Relaxed surfaces of IrSn (P63/mmc)

Miller indices refer to the conventional cell with roughly a = 4.0 Å, c = 5.6 Å. A slab's termination, or an adsorbate's site, needn't be the most stable one. Unless it was free, the lattice is the bulk crystal's, which may come from another functional.

A (10-10) slab (6 Ir and 6 Sn atoms), relaxed in RPBE:
12
Lattice="4.0587 0 0 0 5.6865 0 0 0 23.6932" pbc="T T F"
Sn 0 4.265 7.466
Ir 2.029 0.073 8.311
Ir 2.029 2.77 8.311
Sn 0 1.422 9.53
Sn 2.029 4.265 10.596
Ir 0 0 11.847
Ir 0 2.843 11.847
Sn 2.029 1.422 13.097
Sn 0 4.265 14.163
Ir 2.029 2.916 15.383
Ir 2.029 5.614 15.383
Sn 0 1.422 16.228

A (10-10) slab with CO added as an adsorbate (1 C, 12 Ir, 1 O and 12 Sn atoms), relaxed in RPBE with the first 16 atoms held:
26
Lattice="4.0587 5.6865 0 -4.0587 5.6865 0 0 0 23.6932" pbc="T T F"
Sn 0 4.265 6.216
Sn 0 9.951 6.216
Ir -2.029 5.759 7.061
Ir 2.029 5.759 7.061
Ir -2.029 8.457 7.061
Ir 2.029 8.457 7.061
Sn 0 1.422 8.28
Sn 0 7.108 8.28
Sn -2.029 4.265 9.346
Sn 2.029 4.265 9.346
Ir 0 0 10.597
Ir 0 2.843 10.597
Ir 0 5.687 10.597
Ir 0 8.53 10.597
Sn -2.029 7.108 11.847
Sn 2.029 7.108 11.847
Sn -0.011 4.265 12.929
Sn 0.014 9.951 12.929
Ir 2.03 2.871 14.1
Ir 2.03 5.659 14.1
Ir -2.028 2.895 14.365
Ir -2.028 5.635 14.365
Sn 0.001 1.423 15.138
Sn 0.001 7.107 15.138
C -2.031 4.265 15.846
O -2.034 4.265 17.037
